Relaxed crystal structures

Mo16Ni31Rh (Fmm2), relaxed in r2SCAN:
{"group": "Fmm2", "cell": {"a": 10.411, "b": 14.564, "c": 15.32}, "sites": [["Mo", "4a", 0, 0, 0], ["Mo", "4a", 0, 0, 0.4968], ["Mo", "8b", 0.25, 0.25, 0.4977], ["Mo", "8c", 0, 0.2498, 0.9974], ["Mo", "8d", 0.2497, 0, 0.9969], ["Mo", "16e", 0.1248, 0.1252, 0.2475], ["Mo", "16e", 0.1265, 0.1262, 0.746], ["Ni", "4a", 0, 0, 0.1645], ["Ni", "4a", 0, 0, 0.3324], ["Ni", "4a", 0, 0, 0.6594], ["Ni", "8b", 0.25, 0.25, 0.162], ["Ni", "8b", 0.25, 0.25, 0.332], ["Ni", "8c", 0, 0.2493, 0.8318], ["Ni", "8c", 0, 0.2497, 0.1622], ["Ni", "8d", 0.2478, 0, 0.3318], ["Ni", "8d", 0.2498, 0, 0.6622], ["Ni", "16e", 0.1252, 0.125, 0.0826], ["Ni", "16e", 0.1246, 0.1253, 0.4127], ["Ni", "16e", 0.1249, 0.125, 0.5815], ["Ni", "16e", 0.1279, 0.1271, 0.9141], ["Rh", "4a", 0, 0, 0.8322]]}

Mo16Ni31Os (Fmm2), relaxed in r2SCAN:
{"group": "Fmm2", "cell": {"a": 10.413, "b": 14.567, "c": 15.34}, "sites": [["Mo", "4a", 0, 0, 0], ["Mo", "4a", 0, 0, 0.496], ["Mo", "8b", 0.25, 0.25, 0.4974], ["Mo", "8c", 0, 0.2498, 0.997], ["Mo", "8d", 0.25, 0, 0.4966], ["Mo", "16e", 0.1242, 0.1254, 0.2472], ["Mo", "16e", 0.1261, 0.1254, 0.7454], ["Ni", "4a", 0, 0, 0.1654], ["Ni", "4a", 0, 0, 0.3323], ["Ni", "4a", 0, 0, 0.6576], ["Ni", "8b", 0.25, 0.25, 0.1615], ["Ni", "8b", 0.25, 0.25, 0.3317], ["Ni", "8c", 0, 0.249, 0.8313], ["Ni", "8c", 0, 0.2496, 0.1616], ["Ni", "8d", 0.2475, 0, 0.3319], ["Ni", "8d", 0.2491, 0, 0.1614], ["Ni", "16e", 0.1253, 0.1255, 0.0821], ["Ni", "16e", 0.1251, 0.125, 0.5807], ["Ni", "16e", 0.1246, 0.1255, 0.4123], ["Ni", "16e", 0.128, 0.1269, 0.9135], ["Os", "4a", 0, 0, 0.832]]}

Mo16TcNi31 (Fmm2), no spin, relaxed in r2SCAN:
{"group": "Fmm2", "cell": {"a": 10.412, "b": 14.566, "c": 15.344}, "sites": [["Mo", "4a", 0, 0, 0], ["Mo", "4a", 0, 0, 0.4952], ["Mo", "8b", 0.25, 0.25, 0.4969], ["Mo", "8c", 0, 0.2493, 0.9962], ["Mo", "8d", 0.2496, 0, 0.9954], ["Mo", "16e", 0.1242, 0.1255, 0.2467], ["Mo", "16e", 0.1258, 0.1251, 0.7446], ["Ni", "4a", 0, 0, 0.165], ["Ni", "4a", 0, 0, 0.3317], ["Ni", "4a", 0, 0, 0.6566], ["Ni", "8b", 0.25, 0.25, 0.1612], ["Ni", "8b", 0.25, 0.25, 0.3311], ["Ni", "8c", 0, 0.2483, 0.8306], ["Ni", "8c", 0, 0.2495, 0.1609], ["Ni", "8d", 0.246, 0, 0.3312], ["Ni", "8d", 0.2508, 0, 0.6607], ["Ni", "16e", 0.1256, 0.1257, 0.0817], ["Ni", "16e", 0.1243, 0.1258, 0.4116], ["Ni", "16e", 0.1249, 0.125, 0.5799], ["Ni", "16e", 0.1286, 0.1268, 0.9127], ["Tc", "4a", 0, 0, 0.833]]}

Mo16Ni31Sb (Fmm2), relaxed in r2SCAN:
{"group": "Fmm2", "cell": {"a": 10.394, "b": 14.722, "c": 15.355}, "sites": [["Mo", "4a", 0, 0, 0], ["Mo", "4a", 0, 0, 0.486], ["Mo", "8b", 0.25, 0.25, 0.0002], ["Mo", "8c", 0, 0.25, 0.4997], ["Mo", "8d", 0.2493, 0, 0.9997], ["Mo", "16e", 0.125, 0.1253, 0.2487], ["Mo", "16e", 0.1294, 0.1311, 0.7545], ["Ni", "4a", 0, 0, 0.164], ["Ni", "4a", 0, 0, 0.3294], ["Ni", "4a", 0, 0, 0.8384], ["Ni", "8b", 0.25, 0.25, 0.1652], ["Ni", "8b", 0.25, 0.25, 0.3359], ["Ni", "8c", 0, 0.2486, 0.3356], ["Ni", "8c", 0, 0.2493, 0.6652], ["Ni", "8d", 0.2454, 0, 0.1667], ["Ni", "8d", 0.2492, 0, 0.8348], ["Ni", "16e", 0.1246, 0.1251, 0.0842], ["Ni", "16e", 0.1248, 0.1253, 0.9165], ["Ni", "16e", 0.126, 0.1255, 0.414], ["Ni", "16e", 0.1289, 0.1272, 0.5823], ["Sb", "4a", 0, 0, 0.6609]]}

Mo16Ni31In (Fmm2), no spin, relaxed in r2SCAN:
{"group": "Fmm2", "cell": {"a": 10.398, "b": 14.705, "c": 15.349}, "sites": [["Mo", "4a", 0, 0, 0], ["Mo", "4a", 0, 0, 0.4859], ["Mo", "8b", 0.25, 0.25, 0], ["Mo", "8c", 0, 0.2498, 0.5], ["Mo", "8d", 0.2502, 0, 1.0005], ["Mo", "16e", 0.1249, 0.1252, 0.2489], ["Mo", "16e", 0.1301, 0.1311, 0.7546], ["Ni", "4a", 0, 0, 0.1641], ["Ni", "4a", 0, 0, 0.3302], ["Ni", "4a", 0, 0, 0.8359], ["Ni", "8b", 0.25, 0.25, 0.1651], ["Ni", "8b", 0.25, 0.25, 0.3361], ["Ni", "8c", 0, 0.2487, 0.3357], ["Ni", "8c", 0, 0.2491, 0.6652], ["Ni", "8d", 0.2446, 0, 0.1663], ["Ni", "8d", 0.2489, 0, 0.8347], ["Ni", "16e", 0.1245, 0.1253, 0.0844], ["Ni", "16e", 0.1244, 0.1249, 0.9165], ["Ni", "16e", 0.126, 0.1255, 0.4141], ["Ni", "16e", 0.1284, 0.127, 0.5826], ["In", "4a", 0, 0, 0.6614]]}

Mo16FeNi31 (Fmm2), relaxed in r2SCAN:
{"group": "Fmm2", "cell": {"a": 10.382, "b": 14.566, "c": 15.295}, "sites": [["Mo", "4a", 0, 0, 0], ["Mo", "4a", 0, 0, 0.4988], ["Mo", "8b", 0.25, 0.25, 0.4995], ["Mo", "8c", 0, 0.2497, 0.4999], ["Mo", "8d", 0.2497, 0, 0.5002], ["Mo", "16e", 0.1247, 0.1251, 0.2496], ["Mo", "16e", 0.1246, 0.1252, 0.7503], ["Fe", "4a", 0, 0, 0.6621], ["Ni", "4a", 0, 0, 0.1647], ["Ni", "4a", 0, 0, 0.3328], ["Ni", "4a", 0, 0, 0.8356], ["Ni", "8b", 0.25, 0.25, 0.1649], ["Ni", "8b", 0.25, 0.25, 0.3345], ["Ni", "8c", 0, 0.2495, 0.6653], ["Ni", "8c", 0, 0.2496, 0.3348], ["Ni", "8d", 0.2489, 0, 0.1653], ["Ni", "8d", 0.2498, 0, 0.3348], ["Ni", "16e", 0.1249, 0.1253, 0.0844], ["Ni", "16e", 0.1254, 0.1252, 0.4149], ["Ni", "16e", 0.1249, 0.1249, 0.9154], ["Ni", "16e", 0.1259, 0.1255, 0.5844]]}

Mo16FeNi31 (Fmm2), no spin, relaxed in r2SCAN:
{"group": "Fmm2", "cell": {"a": 10.393, "b": 14.517, "c": 15.291}, "sites": [["Mo", "4a", 0, 0, 0], ["Mo", "4a", 0, 0, 0.5017], ["Mo", "8b", 0.25, 0.25, 0.4992], ["Mo", "8c", 0, 0.25, 0.4993], ["Mo", "8d", 0.2498, 0, 0.4993], ["Mo", "16e", 0.1244, 0.1252, 0.2494], ["Mo", "16e", 0.1237, 0.123, 0.749], ["Fe", "4a", 0, 0, 0.6659], ["Ni", "4a", 0, 0, 0.1644], ["Ni", "4a", 0, 0, 0.3334], ["Ni", "4a", 0, 0, 0.8369], ["Ni", "8b", 0.25, 0.25, 0.1646], ["Ni", "8b", 0.25, 0.25, 0.3339], ["Ni", "8c", 0, 0.2495, 0.6648], ["Ni", "8c", 0, 0.2499, 0.3341], ["Ni", "8d", 0.25, 0, 0.1638], ["Ni", "8d", 0.2491, 0, 0.3343], ["Ni", "16e", 0.1249, 0.1252, 0.0841], ["Ni", "16e", 0.1249, 0.1252, 0.4148], ["Ni", "16e", 0.1253, 0.125, 0.9149], ["Ni", "16e", 0.1255, 0.1256, 0.5839]]}

Mo16FeNi31 (Fmm2), relaxed in PBEsol:
{"group": "Fmm2", "cell": {"a": 10.36, "b": 14.452, "c": 15.243}, "sites": [["Mo", "4a", 0, 0, 0], ["Mo", "4a", 0, 0, 0.4988], ["Mo", "8b", 0.25, 0.25, 0.0008], ["Mo", "8c", 0, 0.2499, 0.5005], ["Mo", "8d", 0.2499, 0, 0.5004], ["Mo", "16e", 0.124, 0.1234, 0.2508], ["Mo", "16e", 0.1247, 0.1252, 0.7505], ["Fe", "4a", 0, 0, 0.3354], ["Ni", "4a", 0, 0, 0.1638], ["Ni", "4a", 0, 0, 0.6667], ["Ni", "4a", 0, 0, 0.8352], ["Ni", "8b", 0.25, 0.25, 0.1661], ["Ni", "8b", 0.25, 0.25, 0.3351], ["Ni", "8c", 0, 0.25, 0.1658], ["Ni", "8c", 0, 0.2495, 0.3349], ["Ni", "8d", 0.2492, 0, 0.6656], ["Ni", "8d", 0.2493, 0, 0.8357], ["Ni", "16e", 0.1252, 0.1249, 0.0848], ["Ni", "16e", 0.125, 0.1252, 0.585], ["Ni", "16e", 0.1249, 0.1253, 0.9159], ["Ni", "16e", 0.1256, 0.1255, 0.4161]]}

Mo16CoNi31 (Fmm2), relaxed in r2SCAN:
{"group": "Fmm2", "cell": {"a": 10.396, "b": 14.518, "c": 15.293}, "sites": [["Mo", "4a", 0, 0, 0], ["Mo", "4a", 0, 0, 0.4996], ["Mo", "8b", 0.25, 0.25, 0.0003], ["Mo", "8c", 0, 0.2498, 0.5003], ["Mo", "8d", 0.2499, 0, 0.0002], ["Mo", "16e", 0.1245, 0.124, 0.2503], ["Mo", "16e", 0.1245, 0.1252, 0.7502], ["Co", "4a", 0, 0, 0.3354], ["Ni", "4a", 0, 0, 0.1642], ["Ni", "4a", 0, 0, 0.666], ["Ni", "4a", 0, 0, 0.8351], ["Ni", "8b", 0.25, 0.25, 0.1655], ["Ni", "8b", 0.25, 0.25, 0.3349], ["Ni", "8c", 0, 0.2499, 0.1655], ["Ni", "8c", 0, 0.2496, 0.335], ["Ni", "8d", 0.2495, 0, 0.6655], ["Ni", "8d", 0.2487, 0, 0.8355], ["Ni", "16e", 0.1251, 0.125, 0.0849], ["Ni", "16e", 0.1249, 0.1251, 0.585], ["Ni", "16e", 0.1248, 0.1253, 0.9155], ["Ni", "16e", 0.1255, 0.1251, 0.4155]]}

Mo16Ni31Ru (Fmm2), relaxed in r2SCAN:
{"group": "Fmm2", "cell": {"a": 10.41, "b": 14.56, "c": 15.329}, "sites": [["Mo", "4a", 0, 0, 0], ["Mo", "4a", 0, 0, 0.4969], ["Mo", "8b", 0.25, 0.25, 0.4982], ["Mo", "8c", 0, 0.2497, 0.9978], ["Mo", "8d", 0.2497, 0, 0.9973], ["Mo", "16e", 0.1243, 0.1253, 0.248], ["Mo", "16e", 0.1258, 0.1253, 0.7465], ["Ni", "4a", 0, 0, 0.1655], ["Ni", "4a", 0, 0, 0.333], ["Ni", "4a", 0, 0, 0.6586], ["Ni", "8b", 0.25, 0.25, 0.1625], ["Ni", "8b", 0.25, 0.25, 0.3324], ["Ni", "8c", 0, 0.2489, 0.8322], ["Ni", "8c", 0, 0.2496, 0.1625], ["Ni", "8d", 0.2475, 0, 0.3327], ["Ni", "8d", 0.2496, 0, 0.1625], ["Ni", "16e", 0.1252, 0.1253, 0.0829], ["Ni", "16e", 0.125, 0.125, 0.5817], ["Ni", "16e", 0.1245, 0.1255, 0.4131], ["Ni", "16e", 0.128, 0.127, 0.9144], ["Ru", "4a", 0, 0, 0.8325]]}

Mo16Ni31Ir (Fmm2), relaxed in r2SCAN:
{"group": "Fmm2", "cell": {"a": 10.415, "b": 14.569, "c": 15.331}, "sites": [["Mo", "4a", 0, 0, 0], ["Mo", "4a", 0, 0, 0.4963], ["Mo", "8b", 0.25, 0.25, 0.4973], ["Mo", "8c", 0, 0.2499, 0.497], ["Mo", "8d", 0.25, 0, 0.4966], ["Mo", "16e", 0.1247, 0.1252, 0.247], ["Mo", "16e", 0.1267, 0.1263, 0.7453], ["Ni", "4a", 0, 0, 0.1646], ["Ni", "4a", 0, 0, 0.3321], ["Ni", "4a", 0, 0, 0.6585], ["Ni", "8b", 0.25, 0.25, 0.1613], ["Ni", "8b", 0.25, 0.25, 0.3316], ["Ni", "8c", 0, 0.2496, 0.1617], ["Ni", "8c", 0, 0.2495, 0.8313], ["Ni", "8d", 0.2481, 0, 0.3314], ["Ni", "8d", 0.2498, 0, 0.1615], ["Ni", "16e", 0.1252, 0.1252, 0.0821], ["Ni", "16e", 0.1248, 0.1253, 0.4123], ["Ni", "16e", 0.125, 0.125, 0.581], ["Ni", "16e", 0.1278, 0.1272, 0.9137], ["Ir", "4a", 0, 0, 0.8316]]}

Mo16Ni31Ir (Fmm2), relaxed in PBEsol:
{"group": "Fmm2", "cell": {"a": 10.373, "b": 14.512, "c": 15.28}, "sites": [["Mo", "4a", 0, 0, 0], ["Mo", "4a", 0, 0, 0.4963], ["Mo", "8b", 0.25, 0.25, 0.4972], ["Mo", "8c", 0, 0.2499, 0.497], ["Mo", "8d", 0.2499, 0, 0.9966], ["Mo", "16e", 0.1246, 0.1252, 0.247], ["Mo", "16e", 0.1266, 0.1263, 0.7454], ["Ni", "4a", 0, 0, 0.1647], ["Ni", "4a", 0, 0, 0.3319], ["Ni", "4a", 0, 0, 0.6589], ["Ni", "8b", 0.25, 0.25, 0.1615], ["Ni", "8b", 0.25, 0.25, 0.3315], ["Ni", "8c", 0, 0.2497, 0.1618], ["Ni", "8c", 0, 0.2496, 0.8312], ["Ni", "8d", 0.2483, 0, 0.3311], ["Ni", "8d", 0.2498, 0, 0.1617], ["Ni", "16e", 0.1252, 0.1252, 0.0819], ["Ni", "16e", 0.1248, 0.1252, 0.4124], ["Ni", "16e", 0.125, 0.1249, 0.5808], ["Ni", "16e", 0.1276, 0.1271, 0.9138], ["Ir", "4a", 0, 0, 0.8315]]}

Mo16Ni31Sn (Fmm2), relaxed in r2SCAN:
{"group": "Fmm2", "cell": {"a": 10.391, "b": 14.73, "c": 15.345}, "sites": [["Mo", "4a", 0, 0, 0], ["Mo", "4a", 0, 0, 0.4855], ["Mo", "8b", 0.25, 0.25, 0.0002], ["Mo", "8c", 0, 0.25, 0.4999], ["Mo", "8d", 0.2499, 0, 0.0001], ["Mo", "16e", 0.1249, 0.1252, 0.2488], ["Mo", "16e", 0.1298, 0.1314, 0.7548], ["Ni", "4a", 0, 0, 0.1641], ["Ni", "4a", 0, 0, 0.3297], ["Ni", "4a", 0, 0, 0.8367], ["Ni", "8b", 0.25, 0.25, 0.1652], ["Ni", "8b", 0.25, 0.25, 0.3361], ["Ni", "8c", 0, 0.2485, 0.3358], ["Ni", "8c", 0, 0.2494, 0.6652], ["Ni", "8d", 0.2451, 0, 0.1666], ["Ni", "8d", 0.249, 0, 0.8348], ["Ni", "16e", 0.1246, 0.1251, 0.0843], ["Ni", "16e", 0.1245, 0.125, 0.9166], ["Ni", "16e", 0.1261, 0.1256, 0.4141], ["Ni", "16e", 0.1283, 0.1269, 0.5826], ["Sn", "4a", 0, 0, 0.6614]]}
